Relaxed structures from a DFT study of interstitial Fe at the intrinsic stacking fault on (111) in Ge (Fd-3m)

They can include metastable forms, forms that only their symmetry keeps from distorting, and reference structures, such as a clean host or a free molecule. Many lattices were held, and may come from another functional. Learned potentials proposed many of the starting structures, and made any amorphous part.

A periodic cell with the fault and a point defect at one site (1 Fe and 192 Ge atoms, net moment 2 μB), relaxed in r2SCAN:
193
Lattice="12.0491 -6.9566 0 0 13.9131 0 0 0 26.2725" pbc="T T T"
Ge 4.078 -0.101 0.024
Ge 0.018 0.011 0.001
Ge 8.08 -0.001 0.013
Ge 6.036 3.486 0.03
Ge 1.953 3.583 0.024
Ge 4.04 6.999 0.014
Ge 6.027 -3.475 2.44
Ge 10.042 -3.476 2.439
Ge 10.047 3.483 2.442
Ge 0.005 6.956 2.44
Ge 8.04 6.959 2.442
Ge 2.011 10.434 2.439
Ge 0.013 0.007 2.459
Ge 4.029 -0.02 2.473
Ge 8.037 0.006 2.469
Ge 1.998 3.498 2.473
Ge 6.05 3.493 2.481
Ge 4.024 6.957 2.469
Ge 4.024 2.323 3.25
Ge 8.036 -4.635 3.259
Ge 12.046 -4.631 3.278
Ge 6.037 -1.166 3.287
Ge 10.049 -1.16 3.268
Ge 8.051 2.324 3.287
Ge 2.009 5.811 3.287
Ge 6.039 5.81 3.287
Ge 10.048 5.801 3.264
Ge 0.005 9.276 3.259
Ge 4.021 9.282 3.268
Ge 2.013 12.747 3.278
Ge 8.034 -4.637 5.721
Ge 12.046 -4.637 5.734
Ge 6.035 -1.162 5.741
Ge 10.047 -1.161 5.728
Ge 4.017 2.318 5.715
Ge 8.043 2.318 5.74
Ge 2.012 5.807 5.741
Ge 6.03 5.805 5.741
Ge 10.045 5.798 5.725
Ge 0.002 9.275 5.721
Ge 4.019 9.281 5.728
Ge 2.008 12.75 5.734
Ge 10.039 -5.797 6.546
Ge 4.021 -2.316 6.549
Ge 8.042 -2.322 6.55
Ge 2.01 1.16 6.541
Ge 6.027 1.162 6.542
Ge 10.049 1.157 6.549
Ge 0.005 4.639 6.548
Ge 4.02 4.637 6.542
Ge 8.038 4.64 6.548
Ge 2.011 8.125 6.549
Ge 6.027 8.123 6.549
Ge 0 11.592 6.546
Ge 4.016 -2.319 9.003
Ge 8.036 -2.322 9.004
Ge 2.007 1.158 8.997
Ge 6.024 1.159 8.998
Ge 10.044 1.157 9.003
Ge 0 4.637 9.002
Ge 4.016 4.635 8.998
Ge 8.034 4.638 9.002
Ge 12.047 4.635 9.001
Ge 2.007 8.12 9.004
Ge 6.024 8.119 9.004
Ge 10.038 8.115 9.001
Ge 6.025 -3.477 9.824
Ge 10.043 -3.48 9.824
Ge 4.016 0.001 9.82
Ge 8.033 -0.001 9.818
Ge 2.009 3.477 9.82
Ge 6.025 3.478 9.82
Ge 10.041 3.477 9.823
Ge 0.002 6.955 9.823
Ge 4.016 6.956 9.818
Ge 8.032 6.956 9.823
Ge 2.009 10.437 9.824
Ge -0.001 13.912 9.818
Ge 6.023 -3.479 12.297
Ge 10.041 -3.479 12.297
Ge 4.015 -0.001 12.295
Ge 8.031 -0.001 12.292
Ge 2.007 3.477 12.294
Ge 6.024 3.477 12.295
Ge 10.039 3.478 12.296
Ge -0.001 6.955 12.296
Ge 4.015 6.954 12.292
Ge 8.032 6.955 12.296
Ge 12.047 6.956 12.293
Ge 2.007 10.435 12.297
Ge 8.031 -2.32 13.117
Ge 2.005 1.157 13.119
Ge 6.022 1.158 13.119
Ge 10.038 1.158 13.117
Ge -0.001 4.636 13.121
Ge 4.014 4.635 13.119
Ge 8.03 4.636 13.121
Ge 12.047 4.636 13.118
Ge 2.007 8.114 13.117
Ge 6.022 8.113 13.117
Ge 10.039 8.114 13.118
Ge 4.014 11.594 13.121
Ge 8.028 -2.32 15.59
Ge 12.047 -2.32 15.595
Ge 2.005 1.158 15.593
Ge 6.021 1.158 15.593
Ge 10.036 1.16 15.589
Ge 4.014 4.635 15.593
Ge 8.031 4.637 15.596
Ge 12.047 4.636 15.591
Ge 2.006 8.113 15.589
Ge 6.022 8.112 15.589
Ge 10.038 8.116 15.591
Ge 4.014 11.593 15.596
Ge 10.036 -3.477 16.41
Ge 4.014 0 16.416
Ge 8.03 -0.001 16.411
Ge 12.044 0.002 16.409
Ge 2.007 3.476 16.416
Ge 6.023 3.477 16.416
Ge 10.041 3.478 16.413
Ge 4.014 6.955 16.411
Ge 8.032 6.958 16.413
Ge 12.045 6.955 16.411
Ge 2.006 10.43 16.41
Ge 6.023 10.43 16.41
Ge 10.033 -3.476 18.864
Ge 4.012 0 18.872
Ge 8.028 -0.002 18.865
Ge 12.04 0.003 18.864
Ge 2.006 3.475 18.871
Ge 6.022 3.477 18.872
Ge 10.042 3.477 18.868
Ge 4.012 6.954 18.865
Ge 8.032 6.959 18.868
Ge 12.043 6.953 18.865
Ge 2.005 10.427 18.864
Ge 6.022 10.426 18.864
Ge 8.031 -4.638 19.692
Ge 12.039 -4.638 19.673
Ge 6.021 -1.169 19.673
Ge 10.035 -1.158 19.686
Ge 4.015 2.319 19.698
Ge 8.035 2.318 19.68
Ge 12.048 2.318 19.692
Ge 1.998 5.8 19.672
Ge 6.024 5.8 19.679
Ge 10.037 5.795 19.688
Ge 4.014 9.27 19.686
Ge 2.003 12.746 19.673
Ge 12.032 -4.642 22.126
Ge 6.026 -1.172 22.126
Ge 10.035 -1.158 22.146
Ge 8.038 2.313 22.135
Ge 1.998 5.806 22.126
Ge 6.022 5.805 22.135
Ge 10.035 5.794 22.149
Ge 4.014 9.27 22.146
Ge 1.995 12.741 22.126
Ge 4.011 2.316 22.164
Ge 12.047 2.316 22.154
Ge 8.029 9.276 22.154
Ge 12.047 -2.324 22.944
Ge 1.985 1.146 22.933
Ge 6.037 1.141 22.941
Ge 4.006 4.658 22.94
Ge 4.011 11.595 22.945
Ge 8.03 -2.317 22.974
Ge 10.042 1.158 22.975
Ge 8.021 4.631 22.953
Ge 12.043 4.636 22.971
Ge 2.008 8.114 22.974
Ge 6.023 8.118 22.975
Ge 10.036 8.112 22.971
Ge 8.026 -2.308 25.436
Ge 12.005 -2.317 25.4
Ge 6.083 1.058 25.39
Ge 2 1.153 25.383
Ge 10.064 1.172 25.437
Ge 8.017 4.628 25.411
Ge 3.958 4.741 25.389
Ge 12.045 4.651 25.433
Ge 2.014 8.105 25.436
Ge 6.047 8.13 25.437
Ge 10.05 8.106 25.433
Ge 3.996 11.553 25.4
Fe 4.016 2.32 25.843
Ge 10.021 -3.49 26.249
Ge 0.01 6.947 26.25
Ge 1.988 10.423 26.249
Ge 6.022 -3.466 26.25
Ge 10.034 3.49 26.253
Ge 8.039 6.944 26.253
